Relaxed structures: Pm-3m HfIr3(100) on Pm-3m ZrIr3(100)

1 cell of HfIr3(100) on 1 of ZrIr3(100), with [001] along [010]; the film is strained by +0.4% and +0.4% in the plane and −0.2% along its normal. The learned potential PET-MAD placed the film on the substrate, for up to three pairs of terminations. DFT then relaxed up to 6 Å on each side of the interface, with the rest of the substrate held and the rest of the film rigid, and the same atoms of each slab alone.

The interface (3 Hf, 18 Ir and 3 Zr atoms), relaxed in r2SCAN+rVV10:
24
Lattice="3.9427 0 0 0 3.9427 0 0 0 34.56" pbc="T T F"
Zr 0.004 3.942 6.528
Ir 1.975 1.968 6.579
Ir 1.973 0 8.471
Ir 0.003 1.969 8.471
Ir 1.971 1.971 10.445
Zr 3.941 0.001 10.487
Ir 1.97 0 12.418
Ir 3.942 1.971 12.418
Zr 3.942 0 14.391
Ir 1.971 1.972 14.401
Ir 1.971 0 16.359
Ir 3.941 1.971 16.359
Hf 3.942 0 18.305
Ir 1.971 1.972 18.318
Ir 1.971 0 20.262
Ir 3.941 1.972 20.262
Hf 3.942 0 22.196
Ir 1.971 1.972 22.237
Ir 1.97 0 24.166
Ir 3.942 1.973 24.167
Hf 3.942 0.004 26.107
Ir 1.969 1.972 26.15
Ir 3.942 1.974 27.986
Ir 1.974 3.939 27.986

The strained slab of Pm-3m HfIr3(100) alone (3 Hf and 9 Ir atoms), relaxed in r2SCAN+rVV10:
12
Lattice="3.9427 0 0 0 3.9427 0 0 0 23.04" pbc="T T F"
Hf 3.942 0.003 6.747
Ir 1.972 1.973 6.736
Ir 1.971 0.002 8.612
Ir 3.942 1.974 8.612
Hf 0 0.003 10.603
Ir 1.971 1.974 10.583
Ir 1.971 0.002 12.533
Ir 0 1.975 12.533
Hf 0 0.006 14.473
Ir 1.97 1.974 14.516
Ir 3.942 1.976 16.352
Ir 1.974 3.941 16.353

The interface (3 Hf, 18 Ir and 3 Zr atoms), relaxed in r2SCAN+rVV10:
24
Lattice="3.9427 0 0 0 3.9427 0 0 0 34.56" pbc="T T F"
Ir 0.003 1.973 6.535
Ir 1.976 3.937 6.535
Zr 0.003 0.002 8.417
Ir 1.973 1.97 8.378
Ir 0.002 1.971 10.377
Ir 1.973 3.941 10.378
Ir 1.973 1.97 12.32
Zr 0.002 3.942 12.367
Ir 0.001 1.97 14.309
Ir 1.973 3.942 14.309
Ir 1.973 1.97 16.269
Zr 0.002 3.942 16.278
Ir 0.001 1.97 18.241
Ir 1.973 3.942 18.241
Ir 1.973 1.971 20.186
Hf 0.002 3.942 20.187
Ir 0.001 1.971 22.149
Ir 1.972 3.942 22.149
Hf 3.942 0 24.069
Ir 1.973 1.97 24.111
Ir 0.007 1.968 26.077
Ir 1.976 3.941 26.076
Ir 1.978 1.965 27.978
Hf 0.003 3.941 27.983

The strained slab of Pm-3m HfIr3(100) alone (3 Hf and 9 Ir atoms), relaxed in r2SCAN+rVV10:
12
Lattice="3.9427 0 0 0 3.9427 0 0 0 23.04" pbc="T T F"
Ir 3.939 1.977 6.666
Ir 1.968 3.942 6.666
Ir 1.968 1.975 8.525
Hf 3.939 0.004 8.571
Ir 1.968 0.003 10.52
Ir 3.94 1.975 10.521
Hf 3.938 0.004 12.438
Ir 1.969 1.974 12.481
Ir 1.971 0.002 14.446
Ir 0.002 1.972 14.447
Ir 1.973 1.969 16.348
Hf 3.941 0.002 16.353

The interface (3 Hf, 18 Ir and 3 Zr atoms), relaxed in r2SCAN+rVV10:
24
Lattice="3.9427 0 0 0 3.9427 0 0 0 34.56" pbc="T T F"
Zr 0.004 3.942 6.514
Ir 1.975 1.968 6.565
Ir 1.973 0 8.457
Ir 0.003 1.969 8.457
Ir 1.971 1.971 10.431
Zr 3.941 0.001 10.473
Ir 1.97 0 12.427
Ir 3.942 1.971 12.418
Zr 3.942 0 14.344
Ir 1.971 1.971 14.412
Ir 1.971 0 16.425
Ir 3.942 1.972 16.394
Ir 1.971 1.972 18.235
Ir 3.942 3.942 18.265
Ir 1.971 0 20.233
Hf 3.942 1.972 20.297
Ir 3.942 0 22.211
Ir 1.971 1.972 22.201
Hf 3.94 1.973 24.141
Ir 1.972 0 24.184
Ir 1.974 1.971 26.149
Ir 0.005 3.94 26.149
Hf 0.001 1.971 28.056
Ir 1.976 3.938 28.051
